Relaxed structures: amorphous Co82Nb18

A learned potential made each cell by melting and quenching, and DFT then relaxed it at 0 K.

A cell of the glass, with its volume free (Co82Nb18), relaxed in r2SCAN:
100
Lattice="10.6638 0 0 0 10.6638 0 0 0 10.6638" pbc="T T T"
Co 4.269 8.602 0.028
Co 9.094 6.344 0.384
Co 7.107 4.998 0.554
Nb 7.716 0.146 0.745
Co 5.095 3.613 0.721
Co 9.185 3.822 0.817
Co 2.581 6.939 0.78
Nb 6.587 7.68 0.854
Nb 0.87 0.277 0.963
Co 5.245 1.044 1.091
Co 3.044 2.345 1.131
Co 8.979 8.588 1.145
Co 0.859 3.027 1.229
Co 0.532 8.328 1.46
Co 9.346 1.79 1.765
Co 7.078 2.733 1.841
Co 2.845 9.189 1.762
Nb 0.3 5.73 1.935
Nb 3.11 4.885 2.133
Co 4.306 7.352 2.244
Co 5.297 9.674 2.38
Nb 5.827 5.146 2.623
Co 8.251 6.67 2.645
Co 3.119 0.587 2.691
Co 9.714 10.316 2.733
Co 4.722 2.538 2.861
Co 8.403 4.35 2.963
Co 7.651 9.117 2.951
Co 7.026 0.732 3.216
Co 0.716 1.339 3.231
Co 1.998 7.32 3.158
Co 10.639 3.704 3.354
Co 2.381 2.869 3.519
Co 1.405 9.643 3.601
Co 6.05 7.565 3.654
Co 10.115 8.196 3.668
Co 9.02 1.699 4.094
Co 4.893 0.609 4.213
Co 6.542 3.029 4.236
Co 1.802 5.095 4.32
Co 3.691 9.046 4.311
Co 9.84 5.99 4.401
Co 4.282 4.108 4.551
Co 7.114 5.64 4.674
Nb 4.065 6.445 4.78
Co 8.086 7.771 4.866
Co 6.184 9.456 4.933
Co 2.565 0.988 5.026
Co 8.568 10.089 4.989
Co 0.032 0.137 5.149
Co 0.432 2.506 5.308
Co 1.509 7.316 5.429
Nb 8.725 3.715 5.475
Co 4.522 2.183 5.858
Co 2.468 3.351 5.895
Nb 6.938 1.188 5.962
Co 0.385 4.865 6.006
Co 10.131 8.196 6.166
Co 6.082 7.175 6.317
Nb 1.933 9.74 6.393
Co 4.596 10.319 6.542
Nb 6.117 4.325 6.556
Co 9.277 1.355 6.676
Nb 8.604 6.204 6.834
Co 3.69 7.92 6.798
Co 2.58 5.711 6.961
Nb 7.496 9.057 7.202
Co 0.946 1.471 7.257
Co 10.088 3.432 7.585
Co 10.043 10.059 7.572
Co 3.965 3.711 7.697
Co 3.215 1.227 7.844
Co 7.794 2.867 7.842
Co 5.676 1.981 7.934
Co 1.25 7.951 7.911
Co 1.625 3.631 8.012
Co 4.737 5.968 7.988
Co 0.41 5.758 8.065
Co 7.916 0.566 8.609
Co 5.305 8.201 8.554
Co 3.289 9.523 8.554
Co 6.972 6.615 8.945
Co 1.202 10.605 8.946
Nb 9.554 7.849 9.019
Co 3.057 7.111 9.124
Co 5.835 4.238 9.211
Nb 8.582 4.708 9.175
Nb 5.515 10.66 9.333
Nb 9.829 1.873 9.596
Co 1.772 2.094 9.741
Co 4.226 2.318 9.728
Co 7.433 9.029 9.697
Nb 2.872 4.615 9.934
Co 0.298 4.312 10.003
Co 9.75 10.081 10.056
Co 6.972 2.413 10.177
Co 0.717 6.591 10.185
Co 1.744 8.806 10.22
Co 3.216 0.221 10.579
Co 4.875 6.073 10.63

A cell of the glass, with its volume free (Co82Nb18), relaxed in r2SCAN:
100
Lattice="10.6736 0 0 0 10.6736 0 0 0 10.6736" pbc="T T T"
Co 2.267 2.217 0.012
Nb 5.246 6.687 0.024
Co 3.003 4.658 0.193
Co 7.584 6.312 0.23
Co 5.991 0.482 0.345
Co 6.34 4.202 0.37
Co 9.678 7.396 0.365
Nb 10.28 1.865 0.505
Co 0.809 5.926 0.46
Co 8.384 0.347 0.639
Nb 9.125 4.486 0.969
Co 2.936 7.085 0.964
Nb 7.505 8.838 1.068
Co 4.808 9.077 1.207
Co 10.428 9.717 1.514
Co 1.006 3.724 1.556
Co 2.505 9.468 1.613
Co 7.862 2.434 1.766
Co 4.12 0.756 1.921
Co 3.213 3.16 2.082
Co 4.654 5.213 2.095
Nb 1.501 1.115 2.366
Co 7.066 5.121 2.395
Co 2.3 5.351 2.402
Co 8.855 6.771 2.395
Co 6.641 0.322 2.537
Nb 0.828 7.631 2.478
Co 6.334 7.273 2.581
Nb 5.602 2.82 2.707
Co 10.522 5.268 3.032
Nb 9.185 0.551 3.067
Co 10.14 2.855 3.113
Nb 3.891 7.348 3.357
Co 5.156 9.59 3.448
Co 8.465 8.679 3.643
Co 8.104 3.802 3.861
Co 2.992 10.2 3.91
Co 0.459 9.683 3.952
Co 3.501 1.85 4.115
Co 1.595 3.477 4.068
Co 3.731 4.444 4.296
Co 5.837 5.42 4.445
Co 1.726 6.01 4.447
Co 7.276 1.666 4.482
Co 8.098 6.164 4.601
Co 10.236 7.32 4.725
Co 0.844 1.246 4.758
Co 6.175 7.83 4.877
Co 6.955 10.042 4.9
Co 2.035 8.287 4.987
Co 5.611 3.094 5.25
Co 9.436 2.24 5.38
Nb 10.229 4.604 5.425
Co 9.207 10.43 5.4
Co 4.274 8.907 5.743
Nb 4.972 0.684 5.871
Co 3.701 6.631 5.882
Co 8.342 8.143 6.06
Co 3.381 2.695 6.243
Co 7.582 3.983 6.18
Co 2.307 10.638 6.183
Co 2.336 4.751 6.302
Co 0.242 9.051 6.3
Co 0.997 6.683 6.497
Co 1.081 2.755 6.583
Co 4.807 4.814 6.746
Co 6.571 6.432 6.666
Co 10.539 0.796 6.955
Nb 7.626 1.338 7.035
Co 9.007 6.017 7.011
Co 6.379 9.29 7.176
Co 2.418 8.309 7.349
Co 5.416 2.789 7.72
Co 9.081 9.645 7.669
Co 9.411 3.204 7.826
Co 0.525 4.844 7.844
Co 4.849 7.409 7.938
Co 4.007 9.847 7.921
Co 3.128 1.295 8.21
Co 1.187 10.012 8.383
Co 2.775 3.599 8.484
Nb 10.573 7.489 8.547
Co 5.568 0.712 8.631
Nb 7.162 4.784 8.632
Co 0.915 1.938 8.759
Nb 7.704 7.687 8.849
Nb 2.546 6.22 8.876
Co 9.544 0.875 9.041
Co 4.703 4.873 9.056
Co 7.503 10.289 9.259
Co 9.475 5.412 9.389
Co 5.566 9.097 9.589
Co 3.252 8.559 9.758
Nb 7.6 2.311 9.882
Co 0.69 3.963 9.901
Co 9.708 9.49 10.012
Co 3.684 0.112 10.317
Nb 4.652 2.619 10.314
Co 1.26 0.046 10.527
Co 1.157 8.319 10.557

A cell of the glass, with its volume free (Co82Nb18), relaxed in r2SCAN:
100
Lattice="10.6606 0 0 0 10.6606 0 0 0 10.6606" pbc="T T T"
Co 2.74 8.943 0.001
Co 0.415 9.448 0.018
Nb 4.814 10.374 0.01
Co 6.93 1.288 0.095
Co 0.398 1.223 0.189
Co 1.088 7.127 0.198
Co 5.292 7.934 0.357
Nb 8.686 10.346 0.363
Co 0.145 4.877 0.545
Nb 6.653 3.801 0.585
Co 4.759 2.075 0.685
Co 2.224 2.783 0.883
Nb 9.371 2.699 0.997
Co 2.13 0.154 1.315
Co 4.095 4.273 1.342
Co 8.712 5.64 1.444
Nb 3.46 6.833 1.46
Co 7.536 7.89 1.498
Co 6.375 9.852 1.736
Co 9.786 8.375 1.795
Co 6.128 5.895 1.914
Co 1.473 8.606 2.068
Co 10.489 0.01 2.292
Co 3.9 9.267 2.312
Co 0.305 6.532 2.387
Nb 7.119 1.493 2.552
Nb 1.948 4.788 2.639
Nb 3.943 1.144 2.72
Co 1.185 1.918 2.821
Co 7.863 4.038 2.92
Co 10.142 4.303 2.942
Co 5.488 3.454 3.011
Co 8.409 9.756 3.071
Co 4.264 5.533 3.532
Nb 5.802 7.905 3.471
Co 9.569 2.065 3.603
Co 1.769 10.193 3.623
Nb 8.682 6.765 3.802
Co 3.258 3.236 3.941
Co 6.04 10.387 4.059
Nb 2.575 7.541 4.182
Co 0.054 8.368 4.16
Co 6.57 5.38 4.265
Co 0.979 3.428 4.622
Co 0.401 5.818 4.628
Co 3.803 9.82 4.702
Co 10.271 10.561 4.759
Co 8.164 0.881 4.945
Co 6.952 2.91 4.911
Co 2.256 1.245 5.038
Co 4.908 1.666 4.964
Co 9.157 3.938 5.151
Co 7.944 9.191 5.183
Co 4.924 4.16 5.337
Co 2.728 5.324 5.515
Co 4.944 6.583 5.658
Co 7.278 7.04 5.965
Co 5.571 8.847 5.967
Co 9.432 5.969 6.313
Nb 1.429 9.725 6.31
Nb 10.626 1.93 6.443
Co 6.434 0.371 6.471
Co 7.138 4.761 6.489
Co 1.223 7.011 6.512
Co 9.753 8.255 6.514
Nb 2.988 3.023 6.607
Co 0.571 4.491 6.628
Co 4.038 0.235 6.692
Co 3.44 8.119 6.705
Co 8.021 2.157 6.894
Co 9.083 10.592 7.003
Co 5.658 2.849 7.116
Co 4.573 5.2 7.476
Co 7.484 8.823 7.459
Co 2.038 1.195 7.684
Co 9.119 4.008 7.739
Co 2.288 4.994 8.027
Co 5.794 7.104 8.209
Co 8.208 6.594 8.254
Co 5.285 9.382 8.296
Co 1.12 8.466 8.571
Co 3.03 9.893 8.573
Co 0.251 0.188 8.73
Co 7.314 0.213 8.69
Co 5.014 1.196 8.66
Co 6.544 4.817 8.694
Nb 0.123 6.117 8.703
Co 9.443 8.955 8.79
Co 7.097 2.7 8.962
Nb 3.221 7.062 9.044
Co 9.195 1.749 9.071
Nb 0.853 3.149 9.131
Nb 3.975 3.43 9.397
Co 7.16 8.671 9.788
Co 2.716 1.125 9.907
Co 8.834 4.593 9.887
Co 4.908 5.625 10.198
Co 7.114 6.387 10.383
Co 2.309 5.097 10.452
Co 9.316 7.324 10.464

A cell of the glass, with its volume free (Co82Nb18), relaxed in r2SCAN:
100
Lattice="10.6724 0 0 0 10.6724 0 0 0 10.6724" pbc="T T T"
Co 4.712 3.861 0.126
Co 8.745 7.971 0.288
Co 10.2 10.533 0.349
Co 5.435 1.408 0.429
Co 2.507 2.802 0.35
Co 2.265 5.172 0.458
Co 0.387 8.46 0.536
Co 6.821 9.672 0.862
Co 2.006 10.315 0.853
Co 7.042 3.163 1.019
Co 0.413 3.778 1.184
Co 4.589 9.948 1.519
Co 9.227 2.15 1.622
Co 5.195 7.578 1.726
Nb 2.522 7.698 1.745
Co 3.477 1.309 1.808
Co 8.891 4.878 1.766
Co 7.595 7.292 2.093
Co 3.785 5.224 2.164
Co 6.88 1.103 2.399
Nb 0.807 1.361 2.367
Co 5.002 2.881 2.416
Nb 6.253 5.142 2.385
Nb 8.853 10.063 2.382
Co 2.399 3.38 2.626
Co 1.215 5.61 2.62
Co 0.583 9.471 2.615
Nb 10.085 7.25 2.874
Co 6.495 9.156 3.086
Co 2.748 10.242 3.17
Co 7.825 3.212 3.35
Co 10.277 3.85 3.391
Co 5.079 0.225 3.802
Co 4.276 8.677 3.823
Co 9.33 1.5 3.91
Co 8.376 5.62 4.029
Co 3.537 6.487 4.117
Co 5.885 6.827 4.183
Co 4.489 4.236 4.338
Co 8.129 8 4.431
Nb 3.248 1.861 4.537
Co 6.001 2.261 4.452
Co 2.164 4.614 4.523
Nb 1.658 8.198 4.555
Co 9.865 9.554 4.637
Co 1.028 0.29 4.665
Co 7.548 0.178 4.84
Co 0.846 2.643 4.912
Co 0.071 5.551 4.997
Co 6.654 4.568 5.157
Co 6.185 8.993 5.376
Co 9.087 3.699 5.52
Co 3.04 10.051 5.618
Co 10.438 7.614 6.025
Co 4.242 7.925 6.15
Co 2.156 6.138 6.23
Nb 9.752 1.156 6.325
Co 7.373 2.331 6.346
Co 4.646 5.563 6.345
Co 6.778 6.873 6.319
Nb 5.25 0.401 6.428
Co 8.846 5.967 6.397
Co 5.152 3.061 6.534
Co 2.939 3.601 6.515
Co 0.43 9.838 6.733
Nb 8.496 9.109 6.831
Nb 0.511 3.814 7.084
Nb 2.089 1.06 7.295
Co 7.131 4.524 7.423
Nb 1.994 8.268 7.525
Co 6.131 8.759 7.799
Co 7.381 0.569 7.859
Co 0.258 6.278 7.985
Co 3.822 9.964 8.094
Co 9.034 2.56 8.264
Co 5.958 6.312 8.391
Co 9.819 0.103 8.549
Co 4.965 4.276 8.545
Co 9.119 4.866 8.511
Co 4.138 7.551 8.501
Co 4.94 1.756 8.595
Nb 2.688 5.396 8.553
Co 8.233 7.1 8.559
Co 2.854 2.871 8.8
Co 10.289 8.411 8.89
Co 6.83 2.948 9.224
Co 1.407 9.97 9.246
Co 7.985 9.424 9.378
Co 0.711 4.152 9.459
Co 5.694 10.352 9.508
Nb 0.448 1.794 9.871
Co 1.951 7.405 9.876
Co 3.326 0.716 9.971
Co 6.145 7.932 10.155
Co 3.727 8.901 10.319
Nb 8.032 1.061 10.402
Co 9.098 3.6 10.445
Nb 7.191 5.449 10.366
Nb 10.449 6.069 10.632
Co 4.325 6.299 10.58
